Relaxed surfaces of Cs2TiP2O8 (Pnma)

Miller indices refer to the conventional cell with roughly a = 13.8 Å, b = 7.4 Å, c = 9.6 Å. A slab's termination, or an adsorbate's site, needn't be the most stable one. Unless it was free, the lattice is the bulk crystal's, which may come from another functional.

A (011) slab (16 Cs, 64 O, 16 P and 8 Ti atoms), relaxed in r2SCAN with the first 44 atoms held:
104
Lattice="12.0686 0 0 0 13.4851 0 0 0 26.751" pbc="T T F"
Cs 7.496 1.398 10.133
Cs 1.462 5.345 10.133
P 11.238 2.099 10.25
P 5.204 4.644 10.25
O 7.887 8.05 10.429
O 1.852 12.178 10.429
O 10.769 0.708 10.478
O 4.735 6.034 10.478
P 11.628 8.841 10.546
P 5.594 11.387 10.546
O 10.335 9.661 10.569
O 4.3 10.567 10.569
Ti 8.376 9.579 10.799
Ti 2.341 10.649 10.799
O 11.536 7.451 11.059
O 5.502 12.777 11.059
O 0.663 9.671 11.219
O 6.697 10.557 11.219
Cs 3.139 1.223 11.403
Cs 9.174 5.52 11.403
O 11.567 2.918 11.502
O 5.533 3.824 11.502
O 8.685 9.661 12.747
O 2.651 10.567 12.747
Cs 5.044 7.965 12.845
Cs 11.079 12.262 12.845
O 7.521 2.928 13.029
O 1.486 3.814 13.029
O 8.716 0.708 13.19
O 2.681 6.034 13.19
Ti 11.877 2.836 13.45
Ti 5.842 3.906 13.45
P 8.624 2.099 13.703
O 9.918 2.918 13.68
O 3.883 3.824 13.68
P 2.59 4.644 13.703
O 0.297 1.307 13.82
O 6.331 5.435 13.82
O 9.483 7.451 13.771
O 3.449 12.777 13.771
P 9.014 8.841 13.999
P 2.98 11.387 13.999
Cs 0.688 8.14 14.116
Cs 6.722 12.087 14.116
O 1.012 9.811 6.977
O 7.046 10.416 6.977
O 0.806 0.816 7.218
O 11.576 3.021 7.158
O 5.543 3.712 7.16
O 6.835 5.922 7.215
Cs 9.131 8.096 7.317
Cs 3.101 12.13 7.317
O 2.005 3.05 7.548
O 8.04 3.693 7.549
P 0.707 2.207 7.698
P 6.74 4.531 7.698
Ti 3.919 2.904 7.855
Ti 9.955 3.836 7.853
O 1.85 7.539 7.947
O 7.884 12.689 7.947
P 1.334 8.926 8.137
P 7.369 11.302 8.137
O 4.213 1.335 8.205
O 10.253 5.405 8.197
Cs 4.992 8.237 8.274
Cs 11.029 11.99 8.274
O 11.971 8.837 8.975
O 5.937 11.391 8.975
O 2.289 9.693 9.125
O 8.324 10.535 9.125
O 0.495 2.223 9.331
O 6.529 4.518 9.331
O 10.151 2.922 9.478
O 4.115 3.822 9.478
O 10.103 9.663 14.771
O 4.068 10.565 14.771
O 7.69 8.966 14.919
O 1.656 11.262 14.919
O 5.896 2.953 15.125
O 11.93 3.789 15.125
O 8.281 2.094 15.274
O 2.247 4.65 15.274
Cs 3.193 1.494 15.977
Cs 9.229 5.246 15.978
O 3.966 8.078 16.042
O 10.002 12.147 16.047
P 6.85 2.183 16.112
P 0.816 4.559 16.112
O 6.332 0.797 16.299
O 0.298 5.945 16.301
Ti 4.264 9.646 16.393
Ti 10.298 10.579 16.395
P 7.48 8.95 16.551
P 1.445 11.275 16.551
O 6.178 9.787 16.703
O 0.145 10.436 16.702
Cs 11.123 1.352 16.933
Cs 5.087 5.389 16.933
O 7.385 7.559 17.032
O 1.349 12.665 17.034
O 8.676 9.767 17.091
O 2.642 10.457 17.09
O 7.172 3.066 17.274
O 1.139 3.675 17.273

A (011) slab with OH added as an adsorbate (16 Cs, 1 H, 65 O, 16 P and 8 Ti atoms, net moment 0.4 μB), relaxed in r2SCAN with the first 30 atoms held:
106
Lattice="12.0686 0 0 0 13.4851 0 0 0 26.751" pbc="T T F"
O 1.012 9.811 6.977
O 7.046 10.416 6.977
O 0.806 0.816 7.218
O 11.576 3.021 7.158
O 5.543 3.712 7.16
O 6.835 5.922 7.215
Cs 9.131 8.096 7.317
Cs 3.101 12.13 7.317
O 2.005 3.05 7.548
O 8.04 3.693 7.549
P 0.707 2.207 7.699
P 6.74 4.531 7.698
Ti 3.919 2.904 7.855
Ti 9.955 3.836 7.853
O 1.85 7.539 7.947
O 7.884 12.689 7.947
P 1.334 8.926 8.137
P 7.369 11.302 8.138
O 4.213 1.335 8.205
O 10.253 5.405 8.197
Cs 4.992 8.237 8.274
Cs 11.029 11.99 8.274
O 11.971 8.837 8.975
O 5.937 11.391 8.975
O 2.289 9.693 9.125
O 8.324 10.535 9.126
O 0.495 2.223 9.331
O 6.529 4.518 9.331
O 10.151 2.922 9.478
O 4.115 3.822 9.478
Cs 1.359 5.487 10.05
Cs 7.415 1.27 10.064
P 11.217 2.049 10.22
P 5.183 4.696 10.212
O 10.81 0.63 10.293
O 4.78 6.115 10.289
O 1.884 12.17 10.399
O 7.865 8.135 10.545
P 11.626 8.866 10.559
O 10.348 9.719 10.603
O 4.332 10.518 10.598
P 5.583 11.413 10.552
Ti 2.358 10.635 10.808
Ti 8.387 9.665 10.902
O 5.382 12.808 11.03
O 11.475 7.481 11.086
O 0.681 9.66 11.247
O 6.731 10.687 11.28
Cs 3.024 1.242 11.442
O 11.578 2.763 11.505
O 5.538 3.974 11.493
Cs 9.073 5.586 11.518
Cs 5.182 7.979 12.724
O 2.694 10.576 12.75
Cs 11.186 12.268 12.798
O 8.813 0.867 12.88
O 2.762 5.964 12.871
O 8.729 9.748 12.867
O 7.508 3.029 12.976
O 1.45 3.805 12.973
Ti 11.842 2.871 13.486
Ti 5.796 3.909 13.46
P 8.625 2.164 13.584
P 2.577 4.664 13.569
O 9.885 3.042 13.693
O 3.833 3.779 13.668
O 3.102 12.918 13.737
O 9.039 7.398 13.807
O 0.218 1.365 13.982
O 6.215 5.425 13.958
P 2.935 11.466 13.96
P 8.928 8.852 14.107
Cs 0.759 8.005 14.301
Cs 7.018 12.309 14.342
O 4.139 10.869 14.756
O 1.632 11.144 14.846
O 7.527 9.137 14.927
O 10.049 9.378 15.002
O 8.206 1.861 15.11
O 5.87 2.826 15.08
O 11.94 3.949 15.121
O 2.182 4.965 15.103
O 9.916 12.114 15.531
O 3.861 8.169 15.634
Cs 3.229 1.299 16.114
P 6.93 2.256 16.063
P 0.926 4.56 16.076
Cs 9.32 5.526 16.153
Ti 4.166 9.681 16.226
P 7.355 9.059 16.549
Ti 10.173 10.802 16.523
P 1.361 11.182 16.467
O 6.429 0.969 16.64
O 0.406 5.847 16.643
O 0.079 10.362 16.553
Cs 5.065 5.608 16.823
O 5.981 9.786 16.753
O 1.326 12.586 16.932
Cs 10.973 0.98 17.023
O 7.403 3.312 17.018
O 7.323 7.645 16.997
O 2.566 10.365 17.029
O 1.446 3.553 17.059
O 8.451 9.949 17.111
O 10.282 11.712 18.161
H 10.254 11.22 18.987

A (011) slab with OH added as an adsorbate (16 Cs, 1 H, 65 O, 16 P and 8 Ti atoms, net moment 0.9 μB), relaxed in r2SCAN with the first 30 atoms held:
106
Lattice="12.0686 0 0 0 13.4851 0 0 0 26.751" pbc="T T F"
O 1.012 9.811 6.977
O 7.046 10.416 6.977
O 0.806 0.816 7.218
O 11.576 3.021 7.158
O 5.543 3.712 7.16
O 6.835 5.922 7.215
Cs 9.131 8.096 7.317
Cs 3.101 12.13 7.317
O 2.005 3.05 7.548
O 8.04 3.693 7.549
P 0.707 2.207 7.699
P 6.74 4.531 7.698
Ti 3.919 2.904 7.855
Ti 9.955 3.836 7.853
O 1.85 7.539 7.947
O 7.884 12.689 7.947
P 1.334 8.926 8.137
P 7.369 11.302 8.138
O 4.213 1.335 8.205
O 10.253 5.405 8.197
Cs 4.992 8.237 8.274
Cs 11.029 11.99 8.274
O 11.971 8.837 8.975
O 5.937 11.391 8.975
O 2.289 9.693 9.125
O 8.324 10.535 9.126
O 0.495 2.223 9.331
O 6.529 4.518 9.331
O 10.151 2.922 9.478
O 4.115 3.822 9.478
Cs 1.363 5.491 10.047
Cs 7.416 1.272 10.066
P 11.218 2.05 10.221
P 5.185 4.691 10.215
O 10.811 0.631 10.299
O 4.781 6.11 10.302
O 1.884 12.177 10.381
O 7.862 8.133 10.545
P 11.627 8.868 10.558
O 10.344 9.716 10.602
O 4.331 10.521 10.599
P 5.583 11.414 10.552
Ti 2.354 10.644 10.8
Ti 8.385 9.664 10.901
O 5.386 12.809 11.029
O 11.483 7.485 11.091
O 0.677 9.671 11.245
O 6.73 10.686 11.28
Cs 3.023 1.239 11.445
O 11.576 2.769 11.505
O 5.546 3.962 11.49
Cs 9.082 5.589 11.517
Cs 5.176 7.984 12.729
O 2.683 10.605 12.744
Cs 11.163 12.251 12.8
O 8.803 0.867 12.882
O 2.747 5.973 12.904
O 8.729 9.752 12.864
O 7.521 3.043 12.986
O 1.444 3.807 12.978
Ti 11.849 2.853 13.485
Ti 5.798 3.911 13.458
P 8.625 2.162 13.592
O 3.834 3.776 13.648
P 2.575 4.659 13.578
O 9.896 3.025 13.712
O 9.051 7.405 13.808
O 3.155 12.926 13.754
O 0.231 1.339 13.951
O 6.207 5.43 13.955
P 2.948 11.476 13.962
P 8.935 8.859 14.106
Cs 0.76 8.021 14.296
Cs 6.996 12.313 14.338
O 4.139 10.841 14.748
O 1.639 11.179 14.846
O 7.534 9.139 14.927
O 10.056 9.392 14.995
O 8.198 1.855 15.114
O 5.866 2.828 15.077
O 2.2 4.917 15.125
O 11.963 3.888 15.151
O 9.883 12.123 15.546
O 3.858 8.157 15.658
Cs 3.226 1.318 16.127
P 6.922 2.259 16.065
P 0.93 4.549 16.091
Cs 9.321 5.519 16.14
Ti 4.166 9.675 16.233
P 7.359 9.058 16.548
O 0.082 10.377 16.539
Ti 10.168 10.809 16.527
P 1.363 11.197 16.466
O 6.412 0.977 16.646
O 0.39 5.85 16.607
Cs 5.072 5.604 16.832
O 5.985 9.783 16.752
O 1.329 12.597 16.947
Cs 10.966 0.986 17.021
O 7.399 3.317 17.015
O 7.327 7.642 16.993
O 2.567 10.374 17.023
O 1.447 3.588 17.122
O 8.456 9.944 17.113
O 10.318 11.717 18.163
H 10.434 11.23 18.984

A (011) slab with O added as an adsorbate (16 Cs, 65 O, 16 P and 8 Ti atoms), relaxed in r2SCAN with the first 30 atoms held:
105
Lattice="12.0686 0 0 0 13.4851 0 0 0 26.751" pbc="T T F"
O 1.012 9.811 6.977
O 7.046 10.416 6.977
O 0.806 0.816 7.218
O 11.576 3.021 7.158
O 5.543 3.712 7.16
O 6.835 5.922 7.215
Cs 9.131 8.096 7.317
Cs 3.101 12.13 7.317
O 2.005 3.05 7.548
O 8.04 3.693 7.549
P 0.707 2.207 7.699
P 6.74 4.531 7.698
Ti 3.919 2.904 7.855
Ti 9.955 3.836 7.853
O 1.85 7.539 7.947
O 7.884 12.689 7.947
P 1.334 8.926 8.137
P 7.369 11.302 8.138
O 4.213 1.335 8.205
O 10.253 5.405 8.197
Cs 4.992 8.237 8.274
Cs 11.029 11.99 8.274
O 11.971 8.837 8.975
O 5.937 11.391 8.975
O 2.289 9.693 9.125
O 8.324 10.535 9.126
O 0.495 2.223 9.331
O 6.529 4.518 9.331
O 10.151 2.922 9.478
O 4.115 3.822 9.478
Cs 7.421 1.264 10.009
Cs 1.371 5.477 9.991
P 11.222 2.06 10.222
P 5.189 4.684 10.218
O 10.825 0.638 10.31
O 4.794 6.106 10.309
O 7.887 8.121 10.543
O 1.851 12.106 10.542
P 11.623 8.825 10.55
O 10.364 9.709 10.626
O 4.33 10.518 10.625
P 5.59 11.402 10.551
Ti 8.395 9.668 10.847
Ti 2.36 10.557 10.842
O 11.439 7.434 11.049
O 5.403 12.792 11.056
O 0.696 9.569 11.271
O 6.73 10.659 11.272
Cs 3.03 1.197 11.491
O 11.589 2.79 11.495
O 5.557 3.948 11.487
Cs 9.071 5.562 11.522
Cs 5.208 7.92 12.719
Cs 11.278 12.32 12.713
O 2.828 5.954 12.798
O 8.717 9.83 12.843
O 2.689 10.387 12.837
O 8.886 0.806 12.865
O 7.558 2.957 12.937
O 1.514 3.798 12.932
Ti 11.898 2.888 13.467
Ti 5.863 3.869 13.451
P 2.631 4.672 13.534
P 8.673 2.103 13.571
O 9.928 2.992 13.693
O 3.888 3.792 13.672
O 9.235 7.511 13.834
O 3.002 12.75 13.8
O 6.335 5.378 13.946
O 0.289 1.374 13.963
P 2.903 11.294 14.035
P 9.008 8.958 14.053
Cs 0.776 7.838 14.182
Cs 6.856 12.4 14.179
O 10.162 9.601 14.877
O 4.134 10.768 14.85
O 5.903 2.755 15.017
O 11.975 3.983 15.049
O 2.21 5.03 15.038
O 7.668 9.203 14.969
O 1.615 10.934 14.97
O 8.243 1.788 15.082
O 9.864 12.118 15.73
O 4.049 8.137 15.831
Cs 3.302 1.313 16.038
P 6.94 2.167 16.043
P 0.957 4.602 16.04
Cs 9.32 5.362 16.035
Ti 4.303 9.661 16.369
O 6.416 0.867 16.548
O 0.415 5.882 16.575
P 7.466 8.964 16.56
Ti 10.284 10.545 16.551
P 1.437 11.09 16.584
Cs 5.065 5.396 16.814
O 6.183 9.799 16.842
O 0.11 10.3 16.813
Cs 11.293 1.393 16.89
O 7.351 7.534 16.904
O 7.405 3.235 16.979
O 1.5 3.549 16.955
O 1.377 12.511 16.979
O 8.707 9.67 17.19
O 2.636 10.29 17.156
O 9.984 12.24 17.176

A (011) slab with O added as an adsorbate (16 Cs, 65 O, 16 P and 8 Ti atoms, net moment 0.1 μB), relaxed in r2SCAN with the first 30 atoms held:
105
Lattice="12.0686 0 0 0 13.4851 0 0 0 26.751" pbc="T T F"
O 1.012 9.811 6.977
O 7.046 10.416 6.977
O 0.806 0.816 7.218
O 11.576 3.021 7.158
O 5.543 3.712 7.16
O 6.835 5.922 7.215
Cs 9.131 8.096 7.317
Cs 3.101 12.13 7.317
O 2.005 3.05 7.548
O 8.04 3.693 7.549
P 0.707 2.207 7.699
P 6.74 4.531 7.698
Ti 3.919 2.904 7.855
Ti 9.955 3.836 7.853
O 1.85 7.539 7.947
O 7.884 12.689 7.947
P 1.334 8.926 8.137
P 7.369 11.302 8.138
O 4.213 1.335 8.205
O 10.253 5.405 8.197
Cs 4.992 8.237 8.274
Cs 11.029 11.99 8.274
O 11.971 8.837 8.975
O 5.937 11.391 8.975
O 2.289 9.693 9.125
O 8.324 10.535 9.126
O 0.495 2.223 9.331
O 6.529 4.518 9.331
O 10.151 2.922 9.478
O 4.115 3.822 9.478
Cs 7.399 1.254 10.041
Cs 1.381 5.472 10.064
P 11.219 2.05 10.214
P 5.186 4.688 10.223
O 10.816 0.631 10.299
O 4.783 6.107 10.313
O 7.911 8.067 10.421
O 1.828 12.105 10.524
P 11.618 8.817 10.553
O 10.362 9.706 10.601
O 4.311 10.516 10.6
P 5.589 11.369 10.557
Ti 8.388 9.604 10.816
Ti 2.349 10.575 10.889
O 11.424 7.422 11.034
O 5.438 12.756 11.08
O 0.693 9.552 11.276
O 6.712 10.578 11.25
Cs 3.047 1.15 11.536
O 11.577 2.779 11.492
O 5.548 3.957 11.499
Cs 9.055 5.518 11.463
Cs 11.227 12.243 12.735
Cs 5.143 7.983 12.832
O 8.722 9.676 12.766
O 2.681 10.493 12.84
O 8.809 0.776 12.863
O 2.79 5.892 12.886
O 7.507 2.942 12.972
O 1.488 3.728 12.974
Ti 11.851 2.831 13.456
Ti 5.825 3.874 13.475
P 8.626 2.072 13.568
P 2.605 4.592 13.584
O 9.887 2.949 13.684
O 3.866 3.717 13.696
O 9.133 7.342 13.766
O 3.102 12.81 13.833
O 0.217 1.315 13.938
O 6.268 5.387 13.953
P 8.971 8.797 13.983
P 2.954 11.351 14.094
Cs 0.975 7.931 14.334
Cs 6.803 12.235 14.305
O 10.185 9.394 14.765
O 7.677 9.129 14.883
O 4.085 10.749 14.92
O 1.563 11.087 14.937
O 8.216 1.757 15.095
O 5.925 2.815 15.121
O 11.929 3.902 15.086
O 2.185 4.891 15.111
O 3.843 8.076 15.642
O 9.965 12.067 15.696
P 6.977 2.192 16.073
P 0.913 4.493 16.063
Cs 9.317 5.456 16.13
Cs 3.302 1.229 16.167
Ti 10.261 10.546 16.263
P 7.438 9.057 16.509
O 0.391 5.778 16.628
Ti 4.175 9.436 16.597
O 6.147 9.861 16.642
P 1.37 11.202 16.551
O 6.438 0.919 16.652
Cs 11.1 1.167 16.839
O 0.026 10.418 16.753
O 7.42 7.642 16.944
O 7.518 3.202 17.042
O 1.394 3.454 17.032
Cs 5.087 5.643 17.013
O 1.268 12.623 16.966
O 8.649 9.871 17.06
O 2.515 10.395 17.147
O 4.218 8.316 18.023

A (011) slab (16 Cs, 64 O, 16 P and 8 Ti atoms), relaxed in r2SCAN with the first 30 atoms held:
104
Lattice="12.0686 0 0 0 13.4851 0 0 0 26.751" pbc="T T F"
O 1.012 9.811 6.977
O 7.046 10.416 6.977
O 0.806 0.816 7.218
O 11.576 3.021 7.158
O 5.543 3.712 7.16
O 6.835 5.922 7.215
Cs 9.131 8.096 7.317
Cs 3.101 12.13 7.317
O 2.005 3.05 7.548
O 8.04 3.693 7.549
P 0.707 2.207 7.699
P 6.74 4.531 7.698
Ti 3.919 2.904 7.855
Ti 9.955 3.836 7.853
O 1.85 7.539 7.947
O 7.884 12.689 7.947
P 1.334 8.926 8.137
P 7.369 11.302 8.138
O 4.213 1.335 8.205
O 10.253 5.405 8.197
Cs 4.992 8.237 8.274
Cs 11.029 11.99 8.274
O 11.971 8.837 8.975
O 5.937 11.391 8.975
O 2.289 9.693 9.125
O 8.324 10.535 9.126
O 0.495 2.223 9.331
O 6.529 4.518 9.331
O 10.151 2.922 9.478
O 4.115 3.822 9.478
Cs 7.417 1.262 10.009
Cs 1.385 5.479 10.007
P 11.222 2.058 10.22
P 5.189 4.683 10.221
O 10.825 0.638 10.311
O 4.791 6.104 10.313
O 7.897 8.106 10.507
O 1.84 12.11 10.524
P 11.625 8.823 10.552
O 10.366 9.709 10.628
O 4.323 10.529 10.625
P 5.594 11.397 10.553
Ti 8.395 9.653 10.832
Ti 2.355 10.566 10.837
O 11.439 7.433 11.053
O 5.426 12.786 11.065
O 0.7 9.565 11.272
O 6.725 10.631 11.266
Cs 3.039 1.202 11.475
O 11.587 2.793 11.491
O 5.556 3.947 11.491
Cs 9.069 5.532 11.481
Cs 5.237 7.905 12.718
Cs 11.271 12.312 12.715
O 8.709 9.784 12.834
O 2.677 10.428 12.838
O 8.882 0.809 12.855
O 7.548 2.956 12.941
O 1.514 3.775 12.94
O 2.845 5.925 12.859
Ti 11.886 2.882 13.461
Ti 5.854 3.852 13.461
P 8.67 2.104 13.564
P 2.635 4.627 13.563
O 9.919 2.998 13.677
O 3.887 3.735 13.671
O 9.057 7.423 13.793
O 3.003 12.796 13.788
O 0.261 1.366 13.961
O 6.297 5.368 13.962
P 8.953 8.878 14.026
P 2.911 11.341 14.027
Cs 0.897 7.833 14.224
Cs 6.939 12.383 14.22
O 10.189 9.418 14.824
O 4.152 10.815 14.828
O 5.916 2.755 15.042
O 11.95 3.978 15.042
O 7.676 9.225 14.984
O 1.638 10.987 14.986
O 8.254 1.783 15.077
O 2.224 4.939 15.08
O 4.097 8.181 15.825
O 10.129 12.043 15.835
Cs 3.316 1.336 16.058
P 6.966 2.174 16.056
P 0.931 4.557 16.057
Cs 9.345 5.398 16.051
Ti 4.338 9.717 16.349
Ti 10.371 10.505 16.353
O 6.46 0.875 16.581
O 0.429 5.858 16.58
P 7.51 9.08 16.599
P 1.475 11.135 16.602
Cs 11.196 1.262 16.825
Cs 5.163 5.471 16.822
O 6.201 9.89 16.835
O 0.165 10.327 16.841
O 7.45 3.248 16.977
O 1.41 3.482 16.98
O 7.439 7.664 17.012
O 1.408 12.551 17.013
O 8.722 9.872 17.155
O 2.688 10.343 17.156

A (011) slab with O2H added as an adsorbate (16 Cs, 1 H, 66 O, 16 P and 8 Ti atoms, net moment 1 μB), relaxed in r2SCAN with the first 30 atoms held:
107
Lattice="12.0686 0 0 0 13.4851 0 0 0 26.751" pbc="T T F"
O 1.012 9.811 6.977
O 7.046 10.416 6.977
O 0.806 0.816 7.218
O 11.576 3.021 7.158
O 5.543 3.712 7.16
O 6.835 5.922 7.215
Cs 9.131 8.096 7.317
Cs 3.101 12.13 7.317
O 2.005 3.05 7.548
O 8.04 3.693 7.549
P 0.707 2.207 7.699
P 6.74 4.531 7.698
Ti 3.919 2.904 7.855
Ti 9.955 3.836 7.853
O 1.85 7.539 7.947
O 7.884 12.689 7.947
P 1.334 8.926 8.137
P 7.369 11.302 8.138
O 4.213 1.335 8.205
O 10.253 5.405 8.197
Cs 4.992 8.237 8.274
Cs 11.029 11.99 8.274
O 11.971 8.837 8.975
O 5.937 11.391 8.975
O 2.289 9.693 9.125
O 8.324 10.535 9.126
O 0.495 2.223 9.331
O 6.529 4.518 9.331
O 10.151 2.922 9.478
O 4.115 3.822 9.478
Cs 7.419 1.266 9.998
Cs 1.374 5.488 10.009
P 11.222 2.058 10.22
P 5.187 4.686 10.218
O 10.823 0.637 10.304
O 4.789 6.108 10.302
O 7.89 8.128 10.548
O 1.859 12.134 10.485
P 11.629 8.841 10.554
O 10.365 9.72 10.625
O 4.333 10.526 10.621
P 5.593 11.407 10.551
Ti 2.36 10.589 10.819
Ti 8.4 9.675 10.854
O 11.449 7.455 11.07
O 5.412 12.798 11.054
O 0.698 9.599 11.265
O 6.735 10.664 11.276
Cs 3.036 1.229 11.446
O 11.59 2.787 11.493
O 5.549 3.957 11.492
Cs 9.071 5.556 11.494
Cs 5.219 7.914 12.704
Cs 11.257 12.326 12.714
O 8.882 0.834 12.843
O 2.683 10.472 12.806
O 7.541 2.973 12.934
O 1.503 3.797 12.941
O 2.831 5.946 12.854
O 8.735 9.813 12.868
Ti 11.881 2.895 13.466
Ti 5.843 3.863 13.46
P 8.667 2.127 13.555
P 2.623 4.652 13.564
O 9.913 3.026 13.667
O 3.875 3.76 13.678
O 9.019 7.446 13.816
O 3.081 12.836 13.751
O 0.256 1.382 13.976
O 6.29 5.375 13.97
P 2.937 11.385 13.987
P 8.93 8.9 14.067
Cs 0.857 7.869 14.242
Cs 6.908 12.417 14.165
O 4.155 10.818 14.794
O 1.65 11.066 14.931
O 5.907 2.747 15.028
O 11.94 3.999 15.042
O 7.594 9.243 14.973
O 10.102 9.415 14.951
O 8.256 1.805 15.07
O 2.208 4.971 15.078
O 10.091 12.101 15.731
O 3.985 8.168 15.772
Cs 3.305 1.368 16.04
P 6.962 2.181 16.046
P 0.921 4.576 16.057
Cs 9.333 5.408 16.053
Ti 4.251 9.701 16.304
Ti 10.338 10.632 16.421
P 1.459 11.2 16.542
O 6.47 0.878 16.574
O 0.413 5.872 16.589
P 7.409 9.082 16.568
O 0.152 10.392 16.739
Cs 5.11 5.466 16.8
O 6.09 9.855 16.839
Cs 11.19 1.279 16.855
O 7.428 3.264 16.966
O 1.409 3.501 16.975
O 7.408 7.671 16.996
O 1.401 12.612 16.968
O 2.648 10.386 17.118
O 8.566 9.95 17.157
H 8.586 10.717 18.464
O 10.259 11.442 18.452
O 9.128 11.317 19.109

A (011) slab with O2H added as an adsorbate (16 Cs, 1 H, 66 O, 16 P and 8 Ti atoms, net moment 1 μB), relaxed in r2SCAN with the first 30 atoms held:
107
Lattice="12.0686 0 0 0 13.4851 0 0 0 26.751" pbc="T T F"
O 1.012 9.811 6.977
O 7.046 10.416 6.977
O 0.806 0.816 7.218
O 11.576 3.021 7.158
O 5.543 3.712 7.16
O 6.835 5.922 7.215
Cs 9.131 8.096 7.317
Cs 3.101 12.13 7.317
O 2.005 3.05 7.548
O 8.04 3.693 7.549
P 0.707 2.207 7.699
P 6.74 4.531 7.698
Ti 3.919 2.904 7.855
Ti 9.955 3.836 7.853
O 1.85 7.539 7.947
O 7.884 12.689 7.947
P 1.334 8.926 8.137
P 7.369 11.302 8.138
O 4.213 1.335 8.205
O 10.253 5.405 8.197
Cs 4.992 8.237 8.274
Cs 11.029 11.99 8.274
O 11.971 8.837 8.975
O 5.937 11.391 8.975
O 2.289 9.693 9.125
O 8.324 10.535 9.126
O 0.495 2.223 9.331
O 6.529 4.518 9.331
O 10.151 2.922 9.478
O 4.115 3.822 9.478
Cs 7.419 1.261 9.997
Cs 1.394 5.491 10.023
P 11.224 2.063 10.223
P 5.19 4.68 10.225
O 10.823 0.644 10.324
O 4.794 6.1 10.33
O 7.887 8.093 10.486
O 1.836 12.109 10.527
P 11.623 8.818 10.551
O 10.36 9.697 10.62
O 4.322 10.527 10.623
P 5.593 11.392 10.552
Ti 8.392 9.636 10.823
Ti 2.349 10.564 10.84
O 11.439 7.425 11.046
O 5.432 12.782 11.069
O 0.692 9.565 11.271
O 6.725 10.628 11.266
Cs 3.033 1.187 11.459
O 11.592 2.805 11.49
O 5.557 3.936 11.493
Cs 9.078 5.531 11.465
Cs 11.274 12.299 12.728
Cs 5.215 7.942 12.776
O 8.704 9.757 12.811
O 2.668 10.406 12.828
O 8.862 0.791 12.9
O 1.517 3.79 12.942
O 2.873 5.927 12.9
O 7.532 2.939 12.962
Ti 11.888 2.891 13.458
Ti 5.841 3.853 13.464
P 8.665 2.102 13.578
P 2.641 4.622 13.583
O 9.914 2.993 13.672
O 3.884 3.711 13.68
O 9.11 7.401 13.769
O 3.075 12.766 13.757
O 0.278 1.379 13.957
O 6.275 5.372 13.953
P 8.986 8.855 14
P 2.927 11.317 14.018
Cs 6.881 12.316 14.122
Cs 0.963 7.866 14.321
O 10.231 9.422 14.764
O 4.14 10.742 14.814
O 11.945 3.992 15.032
O 7.724 9.192 14.968
O 1.627 11.024 14.956
O 8.26 1.813 15.113
O 5.921 2.769 15.083
O 2.23 4.917 15.102
O 10.036 12.055 15.788
Cs 3.238 1.34 15.975
P 6.998 2.242 16.073
P 0.922 4.546 16.066
Cs 9.394 5.437 16.095
O 4.12 8.289 16.13
Ti 10.354 10.521 16.297
Ti 4.369 9.879 16.487
O 6.502 0.936 16.635
O 0.436 5.851 16.593
P 7.552 9.039 16.586
P 1.437 11.203 16.571
Cs 11.167 1.25 16.825
O 6.292 9.884 16.828
O 0.126 10.389 16.8
Cs 5.15 5.563 16.864
O 1.325 12.63 16.936
O 7.477 3.294 17.011
O 1.371 3.459 16.987
O 7.469 7.617 16.982
O 8.796 9.788 17.146
O 2.618 10.426 17.168
O 4.852 12.113 17.24
H 6.169 13.392 17.547
O 5.864 12.491 17.993

A (011) slab with O2H added as an adsorbate (16 Cs, 1 H, 66 O, 16 P and 8 Ti atoms, net moment 1 μB), relaxed in r2SCAN with the first 30 atoms held:
107
Lattice="12.0686 0 0 0 13.4851 0 0 0 26.751" pbc="T T F"
O 1.012 9.811 6.977
O 7.046 10.416 6.977
O 0.806 0.816 7.218
O 11.576 3.021 7.158
O 5.543 3.712 7.16
O 6.835 5.922 7.215
Cs 9.131 8.096 7.317
Cs 3.101 12.13 7.317
O 2.005 3.05 7.548
O 8.04 3.693 7.549
P 0.707 2.207 7.699
P 6.74 4.531 7.698
Ti 3.919 2.904 7.855
Ti 9.955 3.836 7.853
O 1.85 7.539 7.947
O 7.884 12.689 7.947
P 1.334 8.926 8.137
P 7.369 11.302 8.138
O 4.213 1.335 8.205
O 10.253 5.405 8.197
Cs 4.992 8.237 8.274
Cs 11.029 11.99 8.274
O 11.971 8.837 8.975
O 5.937 11.391 8.975
O 2.289 9.693 9.125
O 8.324 10.535 9.126
O 0.495 2.223 9.331
O 6.529 4.518 9.331
O 10.151 2.922 9.478
O 4.115 3.822 9.478
Cs 7.405 1.275 9.963
Cs 1.383 5.484 10.013
P 11.218 2.046 10.214
P 5.187 4.687 10.218
O 10.821 0.625 10.283
O 4.785 6.107 10.301
O 1.85 12.157 10.431
O 7.879 8.12 10.542
P 11.631 8.845 10.553
O 10.357 9.704 10.618
O 4.316 10.551 10.634
P 5.592 11.414 10.551
Ti 8.391 9.667 10.85
Ti 2.344 10.621 10.807
O 5.428 12.809 11.046
O 11.477 7.458 11.079
O 0.689 9.626 11.257
O 6.721 10.654 11.273
Cs 3.068 1.237 11.42
O 11.58 2.757 11.501
O 5.547 3.959 11.492
Cs 9.082 5.561 11.503
O 8.859 0.809 12.732
Cs 5.218 7.918 12.683
Cs 11.23 12.308 12.731
O 8.728 9.821 12.843
O 2.602 10.591 12.819
O 7.533 2.957 12.918
O 2.796 5.921 12.884
O 1.529 3.731 12.955
P 8.642 2.064 13.505
Ti 11.874 2.867 13.468
Ti 5.865 3.883 13.459
P 2.625 4.614 13.582
O 9.894 2.938 13.706
O 3.903 3.758 13.686
O 9.137 7.472 13.788
O 3.308 12.887 13.757
O 6.322 5.408 13.921
O 0.258 1.377 14.032
P 8.98 8.922 14.048
P 3.016 11.458 13.987
Cs 0.795 7.852 14.2
Cs 6.901 12.367 14.165
O 4.181 10.749 14.744
O 10.147 9.494 14.893
O 8.171 1.635 14.976
O 11.899 4.064 14.974
O 7.644 9.199 14.956
O 1.731 11.328 14.991
O 5.951 2.851 15.087
O 2.216 4.892 15.108
O 4.117 8.103 15.748
O 10.219 12.144 15.795
Cs 3.255 1.415 16.042
P 6.994 2.157 16.03
P 0.877 4.562 16.036
Cs 9.374 5.505 16.074
Ti 4.348 9.645 16.261
Ti 10.367 10.642 16.446
P 1.477 11.066 16.546
O 6.397 0.91 16.583
O 0.419 5.873 16.574
P 7.504 9.111 16.574
O 0.225 10.187 16.582
Cs 10.793 1.497 16.83
Cs 5.268 5.499 16.816
O 6.156 9.866 16.799
O 7.659 3.163 16.918
O 1.261 3.444 16.951
O 7.482 7.706 17.033
O 8.646 9.991 17.105
O 2.715 10.309 17.055
O 1.253 12.377 17.258
H 0.218 12.262 18.131
O 10.542 11.382 18.477
O 11.486 12.203 18.882
